Relaxed structures: amorphous Sb23Ge9Te63Se5

A learned potential made each cell by melting and quenching, and DFT then relaxed it at 0 K.

A cell of the glass, with its volume free (Ge9Sb22Se5Te61), relaxed in r2SCAN+rVV10:
97
Lattice="14.9888 0 0 0 14.9888 0 0 0 14.9888" pbc="T T T"
Te 6.573 6.926 0.102
Te 3.202 8.265 0.365
Sb 10.034 9.707 0.524
Te 6.285 0.618 0.773
Te 13.973 7.364 0.915
Te 0.322 11.39 0.868
Sb 0.197 4.374 0.996
Sb 11.985 14.478 1.037
Te 4.295 2.974 1.221
Te 0.615 1.388 1.29
Te 9.687 12.833 1.549
Sb 3.938 13.7 1.492
Te 8.649 3.633 1.734
Se 2.545 5.011 1.916
Ge 7.502 5.859 2.271
Te 11.539 1.783 2.626
Te 12.133 9.986 2.822
Te 2.314 11.413 2.76
Sb 6.993 11.007 2.96
Te 13.693 13.42 3.108
Te 9.066 7.739 3.252
Te 5.153 8.791 3.448
Te 2.688 1.257 3.521
Sb 14.078 1.296 3.744
Te 14.334 4.425 3.809
Te 11.257 6.069 3.771
Te 5.546 13.183 3.877
Te 5.795 5.465 4.195
Sb 11.074 12.273 4.195
Te 0.319 8.467 4.339
Te 6.405 2.781 4.532
Sb 2.026 3.992 4.63
Te 8.875 14.872 5.009
Sb 12.533 8.276 5.176
Te 8.585 10.783 5.4
Ge 4.262 8.747 5.909
Te 2.218 6.995 6.039
Sb 0.682 11.23 5.964
Te 4.136 0.547 6.126
Sb 8.759 2.688 6.129
Te 1.274 14.106 6.536
Te 3.714 11.228 6.666
Te 12.652 11.363 6.655
Te 0.683 2.913 7.002
Sb 7.697 12.963 7.069
Te 13.482 14.046 7.117
Te 8.764 5.614 7.181
Te 4.346 4.818 7.328
Te 12.118 2.662 7.429
Te 6.275 8.112 7.4
Ge 3.137 2.441 7.64
Te 10.097 14.376 7.616
Te 12.731 6.927 8.067
Ge 11.108 4.883 8.209
Te 10.371 8.687 8.355
Te 0.301 9.904 8.507
Te 8.08 1.509 8.696
Te 8.045 10.658 9.129
Ge 2.647 10.799 9.125
Te 1.133 6.314 9.586
Ge 5.015 7.584 9.698
Ge 8.166 5.355 9.819
Te 2.261 13.223 10.031
Te 6.478 3.419 10.124
Sb 3.666 5.033 10.106
Sb 13.854 13.433 10.119
Te 0.04 1.067 10.163
Te 3.409 1.938 10.154
Sb 12.39 2.207 10.503
Te 11.623 9.626 10.733
Te 11.176 14.55 10.663
Te 10.555 4.911 10.811
Te 4.36 9.891 10.873
Te 7.248 7.391 11.123
Sb 9.656 11.569 11.234
Te 14.591 4.899 11.457
Te 6.587 14.001 11.546
Se 0.639 8.719 12.506
Sb 2.811 7.29 12.717
Sb 1.979 12.497 12.827
Sb 6.409 1.498 12.989
Ge 0.337 1.141 13.078
Te 1.795 4.441 13.144
Te 14.277 13.582 13.134
Se 9.003 1.675 13.196
Te 8.008 10.281 13.22
Se 12.402 1.775 13.337
Sb 12.558 7.624 13.371
Te 2.962 14.984 13.557
Te 12.269 10.508 13.823
Sb 9.125 4.18 13.951
Te 5.33 4.641 14.031
Sb 7.316 12.99 14.086
Te 12.017 4.146 14.245
Se 10.248 7.22 14.435
Ge 0.789 9.005 14.902
Te 5.042 11.564 14.984

A cell of the glass, with its volume free (Ge9Sb24Se5Te65), relaxed in r2SCAN+rVV10:
103
Lattice="15.3182 0 0 0 15.3182 0 0 0 15.3182" pbc="T T T"
Te 0.352 7.247 0.057
Sb 12.103 14.272 0.135
Te 6.464 6.501 0.361
Ge 14.297 11.378 0.364
Te 8.964 4.091 0.605
Sb 12.814 6.977 0.724
Te 2.349 13.023 1.006
Te 14.082 0.813 1.173
Sb 11.721 3.165 1.273
Sb 8.103 13.26 1.252
Ge 0.036 9.403 1.53
Te 9.896 0.135 1.555
Sb 2.808 1.787 1.625
Te 5.097 3.441 1.562
Te 0.922 3.81 1.698
Te 5.869 10.5 1.669
Te 9.723 7.929 1.91
Sb 10.967 10.676 2.414
Te 13.385 12.583 2.522
Se 12.777 5.146 2.595
Se 13.443 8.628 2.754
Te 5.442 14.772 3.153
Sb 6.779 7.55 3.262
Sb 3.389 11.802 3.3
Te 1.733 9.488 3.517
Te 8.186 5.084 3.727
Te 8.689 11.872 3.694
Te 1.513 13.981 4.218
Te 7.498 1.096 4.255
Sb 5.7 3.754 4.409
Te 4.282 6.434 4.378
Ge 3.629 15.26 4.941
Te 13.653 2.284 4.96
Te 10.844 14.327 4.982
Se 2.9 2.242 5.051
Te 10.342 9.331 5.14
Te 0.807 5.441 5.366
Te 11.943 6.422 5.6
Te 15.171 11.017 5.891
Te 9.705 2.755 6.202
Ge 13.785 4.607 6.199
Ge 11.748 1.111 6.271
Te 7.44 8.247 6.283
Ge 8.726 5.805 6.621
Te 6.106 11.572 6.773
Sb 7.664 0.914 7.107
Sb 4.994 6.97 7.216
Te 9.271 13.861 7.166
Te 3.763 10.137 7.3
Te 4.553 14.765 7.32
Te 0.368 8.827 7.527
Te 11.303 10.232 7.536
Sb 3.401 2.262 7.646
Te 6.506 4.52 7.672
Te 2.281 5.087 7.687
Te 14 12.964 7.651
Sb 1.432 13.688 7.928
Sb 12.369 7.453 8.245
Te 0.799 1.226 8.252
Te 12.422 0.672 8.79
Te 13.534 4.552 8.855
Te 9.845 6.503 9.24
Sb 8.758 9.183 9.16
Te 7.168 11.94 9.263
Ge 1.015 10.558 9.536
Sb 0.286 6.309 9.983
Te 10.734 2.401 10.087
Te 6.247 8.012 10.229
Sb 4.663 10.334 10.269
Te 8.462 0.782 10.44
Te 10.998 12.582 10.638
Te 5.652 14.438 10.556
Te 5.002 2.231 10.741
Se 14.096 10.537 10.681
Te 1.77 13.579 10.797
Te 4.024 4.911 10.85
Ge 1.539 1.066 10.972
Te 2.327 8.747 11.18
Sb 14.067 13.177 11.189
Te 10.164 10.04 11.574
Te 1.419 4.358 11.716
Te 13.424 6.981 11.786
Te 14.402 1.094 11.947
Te 7.568 5.604 12.244
Sb 9.293 14.135 12.385
Te 6.303 11.259 12.942
Te 9.653 7.222 13.007
Sb 14.827 9.115 12.984
Te 11.275 0.603 13.2
Sb 4.724 13.742 13.172
Te 8.682 3.257 13.274
Sb 5.392 2.49 13.597
Te 14.877 13.367 13.969
Te 2.807 1.167 14.061
Te 12.695 4.23 14.18
Te 6.733 0.101 14.311
Te 4.23 7.537 14.349
Te 2.374 11.082 14.266
Se 12.725 10.016 14.399
Sb 15.089 2.618 14.544
Ge 4.711 10.066 14.73
Sb 8.185 8.771 15.036
Te 9.893 11.71 15.06

A cell of the glass, with its volume free (Ge9Sb22Se5Te61), relaxed in r2SCAN+rVV10:
97
Lattice="14.8531 0 0 0 14.8531 0 0 0 14.8531" pbc="T T T"
Te 6.377 2.099 0.298
Ge 14.032 10.148 0.421
Sb 0.104 5.235 0.518
Te 7.116 5.58 0.492
Te 3.11 5.509 0.557
Te 7.769 12.76 0.791
Ge 9.344 4.266 0.897
Te 3.926 10.046 1.171
Te 11.098 6.161 1.326
Te 4.072 14.004 1.312
Ge 10.65 1.26 1.733
Ge 6.544 -0.001 1.815
Sb 8.535 7.831 1.77
Ge 10.175 12.67 1.876
Sb 2.921 1.997 1.959
Te 0.016 8.195 2.017
Te 14.551 12.155 1.971
Te 12.916 2.693 2.349
Se 9.107 2.983 2.891
Te 10.338 10.224 2.921
Te 0.941 0.269 3.037
Ge 3.112 5.497 3.223
Sb 1.924 9.975 3.26
Se 1.432 3.862 3.476
Te 5.504 4.355 3.677
Ge 11.226 4.578 3.822
Te 5.997 9.388 3.847
Te 10.484 14.141 4.042
Te 3.131 13.378 4.196
Te 5.88 12.175 4.288
Te 6.931 0.449 4.399
Se 13.376 5.809 4.58
Sb 12.769 11.357 4.699
Te 4.609 1.952 4.822
Te 2.622 7.475 4.813
Sb 13.319 1.271 4.908
Te 9.342 6.269 4.957
Sb 11.793 7.704 5.447
Sb 8.916 11.72 5.56
Te 14.637 9.357 5.711
Te 11.307 3.008 6.187
Te 7.537 9.167 6.162
Te 0.785 2.464 6.39
Te 14.417 12.915 6.46
Te 5.711 6.52 6.671
Te 7.641 3.03 6.946
Te 11.108 10.652 7.088
Te 3.517 4.688 7.157
Te 2.576 13.86 7.183
Sb 13.607 4.521 7.295
Te 12.515 14.639 7.49
Te 3.665 10.101 7.789
Te 8.411 13.422 7.937
Ge 14.146 10.565 8.112
Te 5.135 14.079 8.065
Te 11.559 6.749 8.192
Sb 8.069 5.493 8.296
Sb 5.015 2.7 8.674
Te 1.092 6.327 8.746
Sb 0.382 1.049 8.882
Sb 9.404 1.582 8.852
Ge 5.865 11.504 8.873
Sb 4.744 7.751 9.118
Sb 10.891 12.837 9.446
Te 13.74 7.925 9.534
Te 1.551 10.649 9.569
Te 13.28 2.966 9.791
Te 7.272 8.857 9.94
Te 9.982 4.025 10.318
Te 6.084 4.884 10.328
Te 2.582 2.2 10.372
Te 7.25 0.936 10.725
Te 13.562 11.93 10.909
Se 11.13 0.205 11.038
Sb 0.754 4.595 11.275
Te 5.218 11.245 11.584
Sb 11.478 9.638 11.726
Te 9.28 11.497 11.659
Te 3.277 13.225 11.739
Sb 7.924 3.29 12.199
Te 10.186 6.957 12.18
Te 3.886 8.125 12.162
Te 3.417 5.321 12.253
Te 14.388 14.151 12.371
Sb 7.406 7.342 12.454
Te 14.423 6.745 13.041
Sb 9.64 14.164 13.031
Te 5.19 0.226 13.306
Se 0.665 10.424 13.353
Te 14.619 2.844 13.731
Te 10.389 2.61 13.946
Te 2.232 1.525 13.958
Sb 1.472 12.891 14.075
Te 7.697 9.438 14.392
Sb 2.249 8.323 14.537
Te 11.616 9.576 14.534
Te 11.824 13.556 14.831

A cell of the glass, with its volume free (Ge9Sb24Se5Te65), relaxed in r2SCAN+rVV10:
103
Lattice="15.189 0 0 0 15.189 0 0 0 15.189" pbc="T T T"
Te 4.3 8.129 0.091
Se 8.472 11.176 0.135
Te 5.76 13.804 0.081
Se 6.534 5.098 0.562
Te 1.992 11.404 0.647
Sb 11.148 8.448 0.659
Sb 4.793 1.295 0.884
Te 14.108 5.006 1.098
Sb 9.104 3.688 1.342
Sb 9.192 14.94 1.265
Te 3.189 4.082 1.351
Te 13.484 13.283 1.632
Ge 6.083 7.112 1.739
Ge 1.35 13.839 1.793
Sb 14.82 10.568 2.009
Ge 7.519 10.759 2.295
Te 4.923 10.919 2.28
Te 11.397 11.467 2.266
Te 7.463 1.607 2.634
Te 8.31 8.261 2.731
Te 11.585 3.053 2.777
Te 1.31 8.124 2.98
Te 3.732 14.53 2.963
Te 12.334 7.436 3.079
Sb 0.888 4.731 3.176
Te 0.28 1.91 3.266
Te 11.079 0.464 3.389
Te 8.863 12.476 3.791
Te 4.751 6.59 3.913
Te 0.348 12.814 4.145
Te 8.089 4.844 4.32
Sb 3.793 9.35 4.582
Te 4.233 3.052 4.665
Sb 11.55 9.653 4.705
Te 6.522 13.724 5.053
Sb 2.58 0.873 5.166
Ge 7.048 7.321 5.347
Ge 0.297 7.854 5.398
Sb 10.641 5.37 5.476
Te 13.89 1.618 5.62
Te 14.244 5.587 5.556
Te 2.738 12.149 5.588
Se 6.08 9.881 5.888
Te 14.001 9.867 6.155
Te 8.418 0.149 6.27
Te 11.528 12.903 6.373
Te 9.789 7.916 6.51
Sb 7.19 3.374 6.863
Ge 3.391 4.471 6.884
Te 2.433 7.991 7.054
Te 0.879 2.549 7.261
Te 4.377 0.008 7.385
Te 5.778 5.826 7.576
Te 9.849 3.867 7.844
Sb 13.846 13.911 7.807
Te 9.622 11.589 7.924
Ge 5.262 9.02 8.033
Sb 1.786 10.951 8.035
Te 12.344 1.046 8.435
Sb 7.683 13.703 8.422
Te 3.774 2.396 8.698
Te 12.967 6.532 8.944
Te 8.726 6.615 9.121
Te 4.292 11.174 9.241
Sb 14.014 3.118 9.525
Te 12.457 9.182 9.455
Te 1.631 13.645 9.476
Te 7.413 9.089 9.62
Te 6.741 2.7 9.793
Se 13.069 12.501 9.898
Te 2.588 5.243 10.447
Te 9.221 15.124 10.383
Te 4.011 7.518 10.932
Te 0.246 9.592 10.892
Ge 0.029 12.244 10.964
Te 7.77 4.873 11.222
Te 0.462 1.635 11.27
Sb 10.17 12.455 11.273
Te 4.808 14.693 11.264
Te 10.847 9.186 11.723
Te 7.37 12.007 11.709
Te 11.991 3.169 11.804
Sb 11.696 6.149 11.853
Te 14.552 6.329 12.113
Sb 3.717 2.166 12.336
Te 2.521 9.199 12.621
Sb 13.131 14.796 12.627
Sb 7.177 14.893 12.866
Se 15.008 13.039 13.181
Te 7.867 7.891 13.341
Sb 14.426 3.238 13.396
Sb 5.466 6.209 13.464
Ge 3.613 13.442 13.506
Te 6.234 2.445 13.661
Te 2.502 4.583 13.892
Sb 6.497 10.266 13.878
Te 10.976 13.327 13.855
Te 2.392 0.572 14.382
Te 9.759 1.726 14.525
Te 11.049 5.779 14.73
Te 13.702 9.305 14.714
Sb 0.319 7.01 14.762
Te 13.646 1 15.002

A cell of the glass, with its volume free (Ge9Sb22Se5Te61), relaxed in r2SCAN+rVV10:
97
Lattice="15.0427 0 0 0 15.0427 0 0 0 15.0427" pbc="T T T"
Sb 1.877 11.12 0.019
Ge 1.313 6.905 0.053
Te 9.421 2.027 0.297
Te 7.587 5.075 0.554
Te 12.227 5.17 0.641
Te 11.162 10.224 0.715
Te 7.665 13.197 1.022
Te 13.315 0.537 1.111
Sb 13.374 11.845 1.307
Ge 2.487 1.982 1.438
Se 4.883 2.133 1.413
Sb 5.036 4.703 1.78
Te 1.03 4.163 1.973
Te 0.196 9.8 1.952
Te 10.116 13.203 2.339
Te 4.497 10.951 2.704
Te 9.148 6.984 2.942
Te 0.997 13.285 2.872
Te 11.887 2.162 3.044
Te 3.058 7.471 3.003
Sb 5.816 13.569 3.168
Te 7.11 8.802 3.278
Te 1.539 0.824 3.605
Ge 10.069 0.365 3.738
Te 7.69 1.349 3.767
Te 14.302 6.583 3.813
Te 6.065 4.744 4.404
Ge 5.257 7.22 4.361
Sb 2.915 12.183 4.672
Te 10.506 10.259 4.866
Te 13.022 13.725 4.874
Te 10.902 4.143 5.209
Sb 13.776 4.174 5.181
Ge 1.589 6.763 5.193
Te 2.086 4.02 5.312
Te 10.594 7.466 5.263
Te 7.014 12.53 5.54
Te 1.227 10.179 5.655
Te 4.837 1.129 5.905
Te 10.569 14.431 6.14
Ge 7.539 0.768 6.406
Se 4.739 7.658 6.637
Te 0.963 14.581 6.967
Sb 4.794 13.478 7.137
Te 8.242 3.314 7.334
Sb 6.824 9.256 7.32
Sb 14.133 12.447 7.3
Sb 11.276 10.932 7.449
Sb 12.778 1.287 7.616
Te 2.785 4.595 7.924
Te 13.849 5.184 7.89
Se 12.183 8.568 8.11
Sb 2.408 9.269 8.119
Te 5.768 4.352 8.324
Sb 10.997 5.198 8.326
Sb 4.144 2.044 8.644
Te 4.767 10.731 8.833
Te 8.833 11.461 8.82
Te 10.525 2.439 9.082
Te 7.775 7.333 9.106
Te 14.69 2.639 9.348
Te 12.656 14.041 9.259
Te 2.383 14.091 9.32
Te 6.316 14.583 9.399
Te 0.619 10.904 9.773
Sb 13.666 8.878 10.277
Sb 9.463 9.179 10.633
Se 4.685 6.987 10.812
Te 0.848 5.971 10.905
Te 0.333 0.326 10.986
Te 11.521 5.992 11.061
Te 4.086 3.031 11.641
Te 7.937 3.478 11.624
Te 12.066 10.783 11.606
Te 9.075 14.797 11.629
Te 4.589 14.164 11.732
Ge 3.173 5.534 11.911
Te 7.598 10.81 12.102
Sb 4.536 9.366 12.238
Te 12.273 2.195 12.41
Sb 1.502 2.4 12.636
Te 6.591 5.706 13.05
Te 1.761 8.949 13.156
Sb 10.482 4.29 13.291
Te 14.352 5.963 13.345
Sb 7.437 1.303 13.384
Te 9.654 7.725 13.422
Te 10.413 13.367 13.545
Ge 12.154 8.854 13.691
Te 4.719 12.255 13.768
Te 14.602 12.268 13.829
Se 3 5.301 14.256
Ge 11.411 0.614 14.359
Te 2.003 0.368 14.487
Te 5.466 8.154 14.636
Sb 7.934 9.657 14.672
Sb 14.199 3.347 14.838

A cell of the glass, with its volume free (Ge9Sb24Se5Te65), relaxed in r2SCAN+rVV10:
103
Lattice="15.3883 0 0 0 15.3883 0 0 0 15.3883" pbc="T T T"
Te 0.758 2.991 0.032
Sb 2.426 11.979 0.103
Sb 12.627 0.962 0.285
Te 9.515 4.636 0.265
Te 14.923 10.099 0.536
Sb 9.448 9.683 0.687
Te 15.272 14.355 0.745
Ge 7.154 3.691 0.828
Sb 5.608 9.555 0.962
Te 12.07 7.541 1.34
Sb 8.828 15.32 1.4
Te 13.906 3.23 1.637
Te 5.575 5.672 1.735
Te 11.151 11.849 1.74
Te 4.636 12.473 1.873
Te 2.833 2.773 1.999
Te 3.612 15.288 2.024
Se 7.257 1.874 2.377
Te 3.43 8.282 2.561
Ge 12.844 9.829 2.59
Te 11.257 0.231 2.9
Te 7.987 9.348 3.201
Te 7.605 13.62 3.448
Sb 11.066 3.239 3.461
Sb 8.521 6.512 3.621
Ge 2.871 11.276 3.744
Te 11.352 6.325 3.928
Te 0.074 5.924 4.004
Te 14.675 12.643 4.141
Te 0.002 9.964 4.152
Te 1.582 2.017 4.313
Sb 9.707 11.942 4.511
Te 4.62 4.901 4.602
Te 1.853 13.592 4.854
Te 8.607 2.939 4.974
Sb 4.803 8.244 5.053
Te 11.879 9.678 5.313
Sb 2.036 4.563 5.525
Se 4.522 10.889 5.49
Te 12.884 2.83 5.582
Te 11.094 14.034 5.968
Te 5.011 14.141 6.15
Te 5.101 1.502 6.316
Te 8.226 6.841 6.399
Te 14.407 6.798 6.438
Ge 9.733 8.96 6.754
Te 2.72 7.728 6.935
Sb 1.433 10.265 6.881
Sb 12.005 5.097 6.996
Te 8.214 11.058 6.95
Te 9.338 3.299 7.645
Sb 11.508 11.932 7.826
Te 1.332 2.864 8.039
Sb 2.849 14.605 8.027
Ge 10.4 0.855 8.165
Te 13.668 0.128 8.394
Te 14.566 9.575 8.387
Te 14.2 12.61 8.408
Te 8.001 14.803 8.384
Sb 6.27 1.678 8.901
Sb 5.273 11.475 8.948
Te 11.121 8.459 8.973
Sb 0.097 5.301 9.148
Te 4.463 4.624 9.349
Te 2.504 12.097 9.377
Te 13.014 3.926 9.479
Te 5.158 8.83 9.843
Te 0.504 0.83 9.874
Te 8.328 6.113 9.968
Te 4.388 0.152 10.3
Te 10.613 12.531 10.567
Sb 8.867 8.793 10.715
Te 10.402 1.516 10.841
Te 1.986 8.283 10.768
Ge 6.27 5.078 11.202
Ge 3.015 5.88 11.176
Te 14.632 7.706 11.213
Sb 8.732 14.558 11.207
Te 6.293 12.291 11.471
Te 11.586 5.811 11.631
Sb 12.474 14.874 11.57
Te 1.073 4.217 11.848
Se 7.313 3.07 12.03
Te 14.906 12.926 12.346
Sb 6.264 9.715 12.53
Te 13.776 1.721 12.941
Te 4.824 6.256 13.038
Te 10.164 7.965 13.089
Te 3.407 13.624 13.43
Sb 15.375 6.301 13.547
Sb 0.603 15.342 13.522
Te 12.867 5.059 13.943
Te 10.837 14.227 13.868
Se 3.87 2.347 14.062
Ge 6.292 2.555 14.127
Te 3.685 9.62 14.141
Te 12.72 9.224 14.186
Se 6.706 0.174 14.268
Te 10.131 2.075 14.627
Te 7.631 11.467 14.817
Ge 4.385 0.138 14.908
Sb 13.501 12.377 14.878
Te 7.153 7.274 15.281
